Relaxed structures from a DFT study of one Al atom on free-standing pristine monolayer 1H-MoSe2

They can include metastable forms and reference structures, such as a clean host or a free molecule. Learned potentials proposed many of the starting structures, and made any amorphous part.

A slab (AlMo27Se54, net moment 1 μB), relaxed in r2SCAN+rVV10:
82
Lattice="14.8664 8.5831 0 -14.8664 8.5831 0 0 0 17" pbc="T T F"
Se 1.656 0.957 5.944
Se -6.613 3.818 5.933
Se -3.309 3.804 5.943
Se 0.004 3.804 5.941
Se 3.308 3.817 5.933
Se 6.616 3.821 5.933
Se -11.571 6.686 5.944
Se -8.262 6.677 5.926
Se -4.957 6.673 5.925
Se -1.653 6.664 5.932
Se 1.651 6.673 5.925
Se 4.956 6.678 5.925
Se 8.264 6.685 5.941
Se -9.907 9.54 5.932
Se -6.605 9.538 5.925
Se -3.304 9.53 5.932
Se -0.002 9.532 5.932
Se 3.3 9.539 5.925
Se 6.602 9.541 5.932
Se 9.904 9.54 5.944
Se -4.945 12.399 5.943
Se -1.653 12.391 5.944
Se 1.639 12.399 5.942
Se 4.944 12.404 5.933
Se 11.572 6.682 5.99
Se 13.213 9.524 5.991
Se -0.012 15.264 5.991
Mo 0.032 1.913 7.612
Mo 3.314 1.914 7.596
Mo -8.265 4.773 7.585
Mo -4.962 4.774 7.589
Mo -1.652 4.76 7.594
Mo 1.656 4.774 7.588
Mo 4.96 4.775 7.585
Mo 8.264 4.773 7.595
Mo -9.904 7.632 7.589
Mo -6.607 7.629 7.582
Mo -3.307 7.622 7.585
Mo 0 7.623 7.585
Mo 3.303 7.63 7.581
Mo 6.599 7.632 7.589
Mo -13.196 7.656 7.612
Mo 9.888 7.656 7.612
Mo -8.253 10.492 7.585
Mo -4.958 10.482 7.589
Mo -1.654 10.477 7.596
Mo 1.652 10.483 7.589
Mo 4.948 10.493 7.585
Mo 8.247 10.498 7.596
Mo 11.527 10.495 7.612
Mo -3.292 13.32 7.612
Mo -0.014 13.319 7.613
Mo 3.295 13.354 7.595
Mo 13.214 7.628 7.661
Se -6.619 3.827 9.245
Se 3.314 3.827 9.244
Se 6.608 3.816 9.243
Se -8.255 6.678 9.242
Se -4.96 6.679 9.243
Se -1.652 6.673 9.242
Se 1.655 6.68 9.241
Se 4.949 6.678 9.242
Se -9.896 9.541 9.245
Se -6.609 9.532 9.242
Se -3.31 9.52 9.246
Se 0.003 9.521 9.245
Se 3.304 9.532 9.242
Se 6.59 9.542 9.245
Se 4.953 12.399 9.243
Se -1.653 1.016 9.28
Se 1.684 0.974 9.274
Se -3.318 3.832 9.253
Se 0.013 3.832 9.253
Se 11.506 6.645 9.28
Se -11.541 6.679 9.252
Se 8.235 6.68 9.253
Se 9.876 9.555 9.275
Se -4.965 12.376 9.253
Se -1.653 12.358 9.275
Se 1.659 12.377 9.254
Se 0.053 15.226 9.282
Al 13.212 7.629 11.075

A slab (AlMo27Se54, net moment 1 μB), relaxed in r2SCAN+rVV10:
82
Lattice="14.8664 8.5831 0 -14.8664 8.5831 0 0 0 17" pbc="T T F"
Se -1.65 0.953 5.926
Se -6.613 3.818 5.874
Se -3.31 3.816 5.877
Se 0.001 3.808 5.894
Se 3.307 3.819 5.878
Se 6.612 3.816 5.874
Se -11.572 6.681 5.895
Se -8.264 6.679 5.876
Se -4.958 6.678 5.871
Se -1.652 6.669 5.878
Se 1.653 6.669 5.876
Se 4.958 6.675 5.87
Se 8.265 6.679 5.878
Se 11.568 6.678 5.893
Se -13.211 9.534 5.912
Se -9.908 9.539 5.881
Se -6.606 9.539 5.87
Se -3.303 9.534 5.87
Se 0.001 9.532 5.874
Se 3.303 9.534 5.87
Se 6.604 9.537 5.871
Se 9.906 9.541 5.877
Se -4.949 12.4 5.876
Se -1.655 12.392 5.877
Se 1.651 12.393 5.88
Se 4.95 12.4 5.876
Se 0.005 15.257 5.912
Mo -3.343 1.929 7.542
Mo 3.327 1.927 7.539
Mo -8.263 4.77 7.531
Mo -4.961 4.774 7.532
Mo -1.664 4.766 7.542
Mo 1.657 4.769 7.542
Mo 4.96 4.772 7.532
Mo -9.909 7.629 7.542
Mo -6.608 7.632 7.528
Mo -3.304 7.629 7.528
Mo 0.003 7.626 7.531
Mo 3.305 7.628 7.528
Mo 6.607 7.629 7.528
Mo 9.906 7.64 7.542
Mo -8.252 10.491 7.531
Mo -4.954 10.49 7.528
Mo -1.653 10.484 7.532
Mo 1.655 10.483 7.531
Mo 4.952 10.489 7.528
Mo 8.251 10.491 7.532
Mo -3.302 13.345 7.541
Mo -0.006 13.32 7.539
Mo 3.305 13.349 7.542
Mo -6.604 13.35 7.531
Mo 0.02 1.929 7.567
Mo -13.203 7.624 7.57
Mo -1.661 16.185 7.566
Se -1.679 0.969 9.203
Se -6.615 3.819 9.187
Se -3.324 3.833 9.199
Se 0 3.838 9.212
Se 3.32 3.833 9.197
Se -11.544 6.665 9.21
Se -8.252 6.675 9.19
Se -4.958 6.683 9.186
Se -1.655 6.681 9.188
Se 1.656 6.68 9.19
Se 4.958 6.68 9.186
Se 8.253 6.675 9.188
Se 11.543 6.663 9.211
Se -13.184 9.549 9.225
Se -9.89 9.543 9.193
Se -6.602 9.537 9.187
Se -3.306 9.532 9.186
Se 0.001 9.53 9.187
Se 3.306 9.531 9.186
Se 6.599 9.535 9.186
Se 9.885 9.544 9.2
Se -8.253 12.4 9.187
Se -4.958 12.392 9.19
Se -1.66 12.373 9.197
Se 1.656 12.376 9.193
Se 4.959 12.392 9.189
Se 0.005 15.226 9.223
Al 14.792 8.62 11.13

A slab (AlMo27Se54, net moment 1 μB), relaxed in r2SCAN+rVV10:
82
Lattice="14.8664 8.5831 0 -14.8664 8.5831 0 0 0 17" pbc="T T F"
Se -6.592 3.807 5.929
Se -3.289 3.806 5.944
Se 3.328 3.806 5.943
Se -8.25 6.67 5.929
Se -4.941 6.665 5.929
Se -1.638 6.652 5.941
Se 1.675 6.653 5.941
Se 4.98 6.666 5.929
Se 8.288 6.67 5.929
Se -9.9 9.535 5.94
Se -6.591 9.527 5.922
Se -3.285 9.522 5.922
Se 0.019 9.514 5.929
Se 3.323 9.522 5.922
Se 6.629 9.527 5.922
Se 9.938 9.535 5.941
Se -8.236 12.39 5.929
Se -4.934 12.388 5.922
Se -1.632 12.381 5.929
Se 1.67 12.381 5.929
Se 4.971 12.388 5.922
Se -3.273 15.249 5.941
Se 0.018 15.241 5.943
Se 3.31 15.249 5.94
Se -1.621 0.948 5.993
Se 0.019 3.79 5.993
Se -13.207 9.532 5.993
Mo -3.305 1.922 7.613
Mo -4.948 4.763 7.594
Mo -1.666 4.762 7.613
Mo 1.705 4.762 7.613
Mo 4.986 4.764 7.593
Mo -9.898 7.622 7.592
Mo -6.593 7.623 7.581
Mo -3.29 7.623 7.586
Mo 0.019 7.611 7.592
Mo 3.328 7.623 7.585
Mo 6.631 7.623 7.581
Mo 9.936 7.621 7.592
Mo -11.522 10.506 7.612
Mo -8.233 10.481 7.585
Mo -4.937 10.479 7.578
Mo -1.635 10.472 7.581
Mo 1.672 10.472 7.581
Mo 4.974 10.479 7.578
Mo 8.271 10.481 7.586
Mo -6.582 13.342 7.581
Mo -3.287 13.332 7.586
Mo 0.019 13.327 7.593
Mo 3.324 13.332 7.585
Mo 6.619 13.342 7.581
Mo -1.621 16.169 7.613
Mo 1.657 16.169 7.612
Mo 0.018 1.896 7.664
Se -8.241 6.665 9.239
Se -4.948 6.677 9.242
Se 4.986 6.677 9.242
Se 8.279 6.664 9.24
Se -6.583 9.527 9.238
Se -3.289 9.529 9.239
Se 0.019 9.524 9.239
Se 3.327 9.529 9.239
Se 6.621 9.527 9.239
Se -8.224 12.39 9.242
Se -4.938 12.381 9.239
Se -1.638 12.37 9.242
Se 1.676 12.37 9.242
Se 4.975 12.381 9.238
Se 8.261 12.39 9.242
Se -3.319 3.823 9.274
Se 3.358 3.823 9.274
Se 0.019 3.868 9.283
Se -1.647 6.684 9.251
Se 1.685 6.684 9.251
Se -13.138 9.493 9.281
Se -9.868 9.528 9.251
Se 9.905 9.528 9.251
Se 13.177 9.492 9.283
Se -3.295 15.225 9.252
Se 0.019 15.207 9.274
Se 3.332 15.225 9.251
Al 0.024 1.893 11.078

A slab (AlMo27Se54, net moment 1 μB), relaxed in r2SCAN+rVV10:
82
Lattice="14.8664 8.5831 0 -14.8664 8.5831 0 0 0 17" pbc="T T F"
Se -0.009 15.255 5.544
Se -1.662 0.971 5.561
Se -6.61 3.822 5.625
Se -3.309 3.826 5.619
Se 0.003 3.812 5.622
Se 3.307 3.808 5.629
Se -11.58 6.695 5.594
Se -8.264 6.683 5.629
Se -4.959 6.683 5.635
Se -1.653 6.678 5.625
Se 1.656 6.671 5.625
Se 4.959 6.67 5.635
Se 8.261 6.677 5.626
Se 11.56 6.677 5.582
Se -13.207 9.514 5.594
Se -9.912 9.537 5.631
Se -6.607 9.541 5.635
Se -3.302 9.54 5.626
Se 0.002 9.534 5.618
Se 3.31 9.528 5.619
Se 6.608 9.536 5.625
Se 9.909 9.541 5.618
Se -8.256 12.397 5.635
Se -4.949 12.402 5.63
Se -1.652 12.397 5.584
Se 1.661 12.382 5.562
Se 4.954 12.403 5.621
Mo 13.244 7.659 7.196
Mo 0.041 13.366 7.197
Mo 1.592 16.177 7.228
Mo -3.29 1.905 7.263
Mo -0.004 1.87 7.254
Mo -8.264 4.775 7.282
Mo -4.957 4.77 7.285
Mo -1.653 4.766 7.278
Mo 1.654 4.762 7.283
Mo 4.955 4.761 7.292
Mo 8.267 4.773 7.287
Mo -9.934 7.626 7.279
Mo -6.615 7.634 7.292
Mo -3.3 7.636 7.288
Mo 0.004 7.629 7.28
Mo 3.303 7.629 7.286
Mo 6.614 7.631 7.288
Mo 9.928 7.631 7.267
Mo -11.578 10.474 7.279
Mo -8.26 10.49 7.292
Mo -4.948 10.496 7.287
Mo -1.642 10.506 7.267
Mo 1.656 10.505 7.263
Mo 4.952 10.492 7.278
Mo 8.259 10.495 7.279
Mo -3.274 13.37 7.262
Mo 3.269 13.368 7.253
Se -6.612 3.817 8.941
Se -3.298 3.804 8.934
Se 0 3.785 8.923
Se 3.294 3.798 8.944
Se -8.279 6.677 8.944
Se -4.955 6.679 8.945
Se -1.646 6.673 8.939
Se 1.651 6.671 8.941
Se 4.958 6.675 8.945
Se 8.282 6.683 8.94
Se -13.254 9.476 8.917
Se -9.925 9.53 8.942
Se -6.604 9.543 8.949
Se 0.007 9.548 8.927
Se 3.297 9.548 8.935
Se 6.607 9.544 8.939
Se 9.924 9.538 8.927
Se 13.238 9.502 8.92
Se -3.286 9.554 8.94
Se -8.253 12.399 8.949
Se -4.928 12.415 8.933
Se -1.603 12.447 8.914
Se 1.634 12.437 8.92
Se 4.929 12.414 8.923
Se -3.238 15.277 8.915
Se 3.231 15.255 8.918
Al -0.183 15.158 9.29
Se 0.024 15.271 11.456

A slab (AlMo27Se54, net moment 1 μB), relaxed in r2SCAN+rVV10:
82
Lattice="14.8664 8.5831 0 -14.8664 8.5831 0 0 0 17" pbc="T T F"
Se 3.3 4.093 6.741
Se -0.226 15.101 6.743
Se 1.658 1.205 6.823
Se -3.284 3.774 6.842
Se 6.563 3.8 6.844
Se -0.001 3.908 6.842
Se -8.103 6.542 6.752
Se -4.93 6.626 6.839
Se -1.673 6.679 6.832
Se 8.225 6.65 6.837
Se 1.619 6.782 6.826
Se 4.962 6.752 6.836
Se -6.667 9.496 6.845
Se -3.372 9.491 6.831
Se -0.056 9.534 6.837
Se 6.622 9.533 6.832
Se 9.928 9.492 6.839
Se 3.298 9.555 6.839
Se -5.022 12.349 6.842
Se -1.757 12.299 6.821
Se 1.606 12.325 6.831
Se 8.309 12.324 6.833
Se 4.978 12.359 6.841
Se -3.399 15.192 6.824
Se 3.403 15.173 6.841
Se -10.02 9.494 6.903
Se 13.245 9.486 6.864
Mo -0.032 2.017 8.5
Mo 3.243 2.396 8.5
Mo -4.932 4.717 8.5
Mo 8.209 4.744 8.5
Mo -1.664 4.791 8.5
Mo 1.66 4.919 8.5
Mo 4.949 4.863 8.5
Mo -9.613 7.367 8.5
Mo -6.584 7.566 8.5
Mo -3.318 7.603 8.5
Mo 9.872 7.584 8.5
Mo -0.043 7.656 8.5
Mo 3.29 7.677 8.5
Mo 6.611 7.651 8.5
Mo -11.853 8.506 8.5
Mo -5.015 10.44 8.5
Mo -1.739 10.433 8.5
Mo 8.284 10.443 8.5
Mo 11.575 10.448 8.5
Mo -8.301 10.477 8.5
Mo 1.615 10.46 8.5
Mo 4.974 10.473 8.5
Mo -0.115 13.169 8.5
Mo 3.279 13.221 8.5
Mo -3.373 13.291 8.5
Mo 6.683 13.287 8.5
Al 1.307 15.365 8.5
Mo -1.793 16.125 8.5
Se -10.02 9.493 10.097
Se 13.245 9.486 10.136
Se 1.658 1.205 10.176
Se -3.284 3.774 10.158
Se 6.563 3.8 10.156
Se -0.001 3.908 10.158
Se -8.103 6.542 10.248
Se -4.93 6.626 10.161
Se -1.673 6.679 10.168
Se 8.225 6.65 10.163
Se 1.619 6.782 10.174
Se 4.961 6.752 10.164
Se -6.667 9.496 10.155
Se -3.372 9.491 10.169
Se -0.056 9.534 10.163
Se 6.622 9.533 10.168
Se 9.928 9.492 10.162
Se 3.298 9.555 10.161
Se -5.022 12.349 10.158
Se -1.757 12.299 10.179
Se 1.606 12.325 10.169
Se 8.309 12.325 10.167
Se 4.978 12.359 10.159
Se -3.399 15.192 10.177
Se 3.404 15.173 10.159
Se 3.3 4.093 10.259
Se -0.226 15.101 10.257

A slab (AlMo27Se54, net moment 1 μB), relaxed in r2SCAN+rVV10:
82
Lattice="14.8664 8.5831 0 -14.8664 8.5831 0 0 0 17" pbc="T T F"
Se 8.018 6.535 6.741
Se 0.249 15.144 6.743
Se -1.628 1.083 6.841
Se -6.545 3.785 6.845
Se 3.29 3.802 6.839
Se 0.021 3.855 6.841
Se -3.267 4.017 6.752
Se -11.427 6.635 6.823
Se -8.188 6.64 6.832
Se 4.884 6.644 6.836
Se 11.339 6.556 6.822
Se -4.927 6.723 6.84
Se 1.645 6.692 6.832
Se -1.615 6.757 6.833
Se -13.129 9.534 6.831
Se -9.882 9.49 6.837
Se -6.601 9.517 6.833
Se 3.34 9.522 6.837
Se 6.64 9.507 6.844
Se -3.28 9.575 6.842
Se 0.028 9.575 6.839
Se -8.336 12.317 6.826
Se -5.037 12.351 6.842
Se 1.755 12.351 6.825
Se 5.029 12.366 6.843
Se 10.002 9.465 6.902
Se -1.624 12.451 6.864
Mo 0.124 1.953 8.5
Mo -3.226 2.296 8.5
Mo -8.187 4.743 8.501
Mo 4.92 4.734 8.5
Mo 8.123 4.701 8.5
Mo -4.913 4.82 8.5
Mo 1.656 4.795 8.5
Mo -1.636 4.867 8.5
Mo 9.517 7.334 8.499
Mo -13 7.623 8.501
Mo -9.82 7.584 8.501
Mo -6.579 7.63 8.5
Mo 3.281 7.623 8.5
Mo 6.527 7.578 8.5
Mo -3.272 7.677 8.5
Mo 0.026 7.676 8.5
Mo 11.774 8.369 8.499
Mo -8.263 10.441 8.5
Mo -11.519 10.475 8.5
Mo -4.971 10.47 8.5
Mo -1.623 10.524 8.501
Mo 1.708 10.481 8.501
Mo 5 10.46 8.5
Mo 8.29 10.462 8.5
Mo -3.385 13.271 8.5
Mo 0.143 13.275 8.502
Mo 3.389 13.323 8.501
Al -0.746 16.339 8.501
Se 10.002 9.464 10.096
Se -1.625 12.451 10.137
Se -1.628 1.083 10.158
Se -6.544 3.784 10.155
Se 3.29 3.803 10.161
Se 0.021 3.855 10.159
Se -3.268 4.017 10.248
Se -11.427 6.635 10.18
Se -8.187 6.64 10.17
Se 4.885 6.644 10.164
Se 11.339 6.556 10.177
Se -4.927 6.723 10.161
Se 1.646 6.692 10.168
Se -1.615 6.756 10.168
Se -13.13 9.535 10.17
Se -9.882 9.491 10.164
Se -6.601 9.517 10.168
Se 3.341 9.521 10.164
Se 6.641 9.506 10.155
Se -3.28 9.575 10.159
Se 0.028 9.575 10.162
Se -8.336 12.317 10.174
Se -5.037 12.351 10.158
Se 1.755 12.351 10.177
Se 5.029 12.366 10.159
Se 8.018 6.535 10.258
Se 0.248 15.144 10.259

A slab (AlMo27Se54, net moment 1 μB), relaxed in r2SCAN+rVV10:
82
Lattice="14.8664 8.5831 0 -14.8664 8.5831 0 0 0 17" pbc="T T F"
Se -1.656 6.89 6.723
Se -13.035 9.428 6.725
Se 9.731 9.432 6.733
Se 3.31 3.788 6.847
Se 8.203 6.632 6.84
Se -8.222 6.657 6.842
Se -4.933 6.7 6.85
Se 1.631 6.697 6.848
Se 4.919 6.655 6.843
Se 11.536 6.669 6.844
Se -9.848 9.507 6.84
Se -6.586 9.538 6.836
Se 3.281 9.539 6.834
Se 6.543 9.511 6.84
Se -3.311 9.615 6.836
Se 0.006 9.609 6.84
Se -8.27 12.377 6.834
Se -4.971 12.414 6.834
Se -1.65 12.44 6.842
Se 1.664 12.416 6.836
Se 4.962 12.377 6.834
Se 8.242 12.379 6.844
Se 3.367 15.215 6.836
Se 0.032 15.265 6.849
Se -3.349 3.817 6.882
Se 0.029 3.833 6.878
Se 13.194 9.493 6.881
Mo 0.368 1.67 8.499
Al -1.609 2.892 8.499
Mo 4.951 4.742 8.5
Mo -4.995 4.784 8.5
Mo 1.685 4.788 8.5
Mo -1.673 5.213 8.5
Mo -13.12 7.606 8.5
Mo -9.864 7.601 8.5
Mo -6.582 7.638 8.5
Mo 3.278 7.64 8.5
Mo 6.563 7.604 8.5
Mo 9.839 7.603 8.5
Mo -3.275 7.725 8.5
Mo -0.031 7.712 8.5
Mo 11.192 10.273 8.5
Mo -11.51 10.425 8.5
Mo 8.202 10.444 8.5
Mo -8.229 10.479 8.5
Mo -4.962 10.525 8.5
Mo -1.653 10.547 8.5
Mo 1.658 10.524 8.5
Mo 4.922 10.48 8.5
Mo -6.634 13.328 8.5
Mo 3.33 13.33 8.5
Mo 6.607 13.328 8.5
Mo -3.325 13.362 8.5
Mo 0.02 13.369 8.5
Mo -1.657 16.169 8.499
Se -3.349 3.817 10.118
Se 0.029 3.832 10.121
Se 13.194 9.493 10.118
Se 3.31 3.788 10.152
Se 8.203 6.633 10.16
Se -8.223 6.657 10.158
Se -4.933 6.7 10.151
Se 1.631 6.697 10.151
Se 4.919 6.655 10.156
Se 11.536 6.67 10.155
Se -9.848 9.507 10.16
Se -6.587 9.538 10.164
Se 3.281 9.538 10.166
Se 6.543 9.51 10.16
Se -3.311 9.615 10.164
Se 0.006 9.609 10.16
Se -8.271 12.377 10.165
Se -4.971 12.414 10.166
Se -1.651 12.44 10.158
Se 1.664 12.417 10.164
Se 4.962 12.377 10.166
Se 8.242 12.379 10.156
Se 3.366 15.215 10.164
Se 0.032 15.265 10.151
Se -1.656 6.89 10.277
Se -13.036 9.428 10.274
Se 9.731 9.432 10.266

A slab (AlMo27Se54, net moment 1 μB), relaxed in r2SCAN+rVV10:
82
Lattice="14.8664 8.5831 0 -14.8664 8.5831 0 0 0 17" pbc="T T F"
Se -0.029 4.22 6.402
Se 12.966 9.301 6.367
Se -3.426 3.875 6.573
Se -1.715 6.833 6.64
Se -5.008 6.72 6.677
Se 1.664 6.743 6.712
Se 9.804 9.494 6.666
Se -3.333 9.623 6.711
Se -0.01 9.596 6.723
Se 4.934 12.365 6.746
Se 8.187 12.358 6.693
Se -3.355 15.202 6.742
Se 6.536 3.804 6.844
Se -8.27 6.65 6.758
Se 4.912 6.582 6.821
Se 8.203 6.641 6.787
Se -9.847 9.476 6.804
Se 3.291 9.524 6.766
Se 6.555 9.47 6.754
Se -6.614 9.559 6.77
Se -5.007 12.423 6.779
Se -1.659 12.443 6.769
Se 1.645 12.408 6.77
Se 0.073 15.279 6.825
Se 3.242 3.666 6.949
Se -11.564 6.693 6.865
Se 1.608 1.025 7.174
Al -0.778 2.349 7.505
Mo -1.795 4.9 8.229
Mo 11.487 10.532 8.215
Mo -5.01 4.777 8.303
Mo -3.354 7.699 8.335
Mo 1.538 4.911 8.423
Mo -6.605 7.618 8.394
Mo 3.277 7.625 8.435
Mo 9.891 7.634 8.393
Mo -0.026 7.682 8.358
Mo -4.956 10.516 8.417
Mo -1.67 10.519 8.393
Mo 1.635 10.496 8.413
Mo 4.948 10.466 8.416
Mo 8.227 10.458 8.373
Mo 3.323 13.296 8.437
Mo 6.601 13.311 8.394
Mo -3.338 13.358 8.433
Mo 0.002 13.357 8.448
Mo -1.663 16.164 8.351
Mo 4.882 4.71 8.517
Mo 8.223 4.76 8.469
Mo -9.831 7.586 8.492
Mo 6.565 7.595 8.45
Mo -8.225 10.462 8.479
Mo -11.335 10.252 8.631
Mo 1.701 16.158 8.617
Mo 0.954 2.176 9.316
Se -1.437 1.098 9.774
Se -3.342 3.826 9.904
Se -4.947 6.655 10.004
Se -1.733 6.741 9.965
Se 9.961 9.575 9.995
Se 8.274 12.371 10.016
Se -0.194 4.166 10.114
Se -8.177 6.595 10.091
Se 4.901 6.651 10.127
Se 8.255 6.693 10.093
Se 11.558 6.718 10.055
Se 1.594 6.757 10.092
Se -6.54 9.505 10.088
Se 3.287 9.537 10.078
Se 6.605 9.521 10.075
Se -3.309 9.55 10.05
Se -0.033 9.551 10.05
Se 4.983 12.347 10.082
Se -8.286 12.38 10.147
Se -4.969 12.403 10.106
Se -1.674 12.397 10.08
Se 1.647 12.374 10.093
Se 3.418 15.104 10.149
Se -0.082 15.24 10.127
Se 3.079 3.692 10.16
Se -9.673 9.414 10.248
Se -12.761 9.121 10.633
